Relaxed structures from a DFT study of Ta on W's site in WSe2 (P63/mmc); 2H polytype, at the measured lattice

They can include metastable forms, forms that only their symmetry keeps from distorting, and reference structures, such as a clean host or a free molecule. Many lattices were held, and may come from another functional. Learned potentials proposed many of the starting structures, and made any amorphous part.

A supercell with the defect (80 Se, 1 Ta and 39 W atoms, charge -1), relaxed in r2SCAN:
120
Lattice="6.564 -11.3692 0 3.282 0 12.96 -11.487 -8.5269 0" pbc="T T T"
Se -3.285 -18.949 1.57
Se -4.925 -16.107 1.57
Se -1.644 -16.107 1.57
Se -6.567 -13.264 1.571
Se -3.285 -13.265 1.57
Se -0.002 -13.265 1.571
Se 3.279 -13.266 1.57
Se -8.207 -10.423 1.571
Se -4.926 -10.422 1.571
Se -1.643 -10.423 1.571
Se 1.639 -10.423 1.571
Se 4.921 -10.422 1.57
Se -6.567 -7.581 1.571
Se -3.285 -7.58 1.571
Se -0.003 -7.58 1.571
Se 3.28 -7.58 1.571
Se -4.926 -4.739 1.571
Se -1.644 -4.738 1.57
Se 1.64 -4.737 1.571
Se -0.002 -1.895 1.568
W -4.925 -18.001 3.24
W -1.643 -18.001 3.24
W -6.566 -15.159 3.24
W -3.284 -15.159 3.24
W -0.002 -15.16 3.24
W -8.207 -12.317 3.242
W -4.925 -12.317 3.24
W -1.643 -12.317 3.24
W 1.639 -12.317 3.24
W 4.921 -12.318 3.239
W -9.848 -9.475 3.24
W -6.567 -9.475 3.241
W -3.284 -9.475 3.24
W -0.002 -9.475 3.24
W 3.28 -9.475 3.24
W -4.926 -6.633 3.24
W -1.643 -6.632 3.24
W 1.639 -6.632 3.24
W -3.284 -3.791 3.24
W -0.002 -3.79 3.239
Se -3.283 -18.95 4.91
Se -4.925 -16.107 4.91
Se -1.643 -16.107 4.91
Se -6.565 -13.265 4.91
Se -3.284 -13.264 4.91
Se -0.002 -13.265 4.91
Se 3.281 -13.265 4.909
Se -8.207 -10.422 4.912
Se -4.925 -10.423 4.91
Se -1.643 -10.422 4.91
Se 1.64 -10.422 4.91
Se 4.921 -10.423 4.91
Se -6.567 -7.58 4.91
Se -3.284 -7.58 4.91
Se -0.002 -7.58 4.91
Se 3.28 -7.58 4.91
Se -4.926 -4.738 4.91
Se -1.643 -4.738 4.91
Se 1.638 -4.737 4.91
Se -0.002 -1.896 4.909
Se 3.288 -15.156 8.05
Se 1.642 -12.317 8.05
Se 4.919 -12.316 8.049
Se -6.533 -9.459 8.036
Se -3.27 -9.474 8.05
Se 0.006 -9.477 8.049
Se 6.563 -9.471 8.049
Se -4.913 -6.625 8.05
Se 1.642 -6.64 8.049
Se 4.927 -6.638 8.049
Se 3.286 -3.821 8.036
Se 1.619 -0.933 8.036
Se -1.637 -18.001 8.054
Se -3.279 -15.16 8.052
Se 0.005 -15.158 8.051
Se -4.919 -12.317 8.054
Se -1.638 -12.317 8.051
Se 3.284 -9.476 8.05
Se -1.635 -6.632 8.051
Se 0.004 -3.79 8.053
W -1.636 -16.105 9.719
W 1.65 -16.102 9.719
W -3.277 -13.265 9.719
W 0.003 -13.264 9.719
W 3.281 -13.261 9.719
W -4.903 -10.421 9.719
W -1.631 -10.421 9.719
W 1.644 -10.423 9.719
W 4.924 -10.422 9.719
W 8.2 -10.411 9.72
W -6.55 -7.567 9.72
W -3.274 -7.578 9.719
W 0.005 -7.586 9.719
W 3.284 -7.583 9.719
W 6.564 -7.582 9.72
W 1.638 -4.752 9.719
W 4.932 -4.751 9.72
W -1.637 -4.737 9.719
W -0.011 -1.894 9.72
Ta 3.286 -1.895 9.72
Se -1.636 -18.001 11.385
Se -3.278 -15.16 11.387
Se 0.005 -15.158 11.388
Se 3.288 -15.156 11.388
Se -4.919 -12.317 11.385
Se -1.637 -12.317 11.388
Se 1.642 -12.316 11.389
Se 4.919 -12.315 11.39
Se 8.183 -12.302 11.403
Se -6.531 -9.459 11.403
Se -3.269 -9.473 11.389
Se 0.006 -9.476 11.39
Se 3.285 -9.476 11.389
Se 6.564 -9.472 11.39
Se -4.912 -6.625 11.389
Se -1.635 -6.632 11.388
Se 1.642 -6.64 11.39
Se 4.927 -6.639 11.39
Se 0.005 -3.79 11.386
Se 3.286 -3.82 11.404
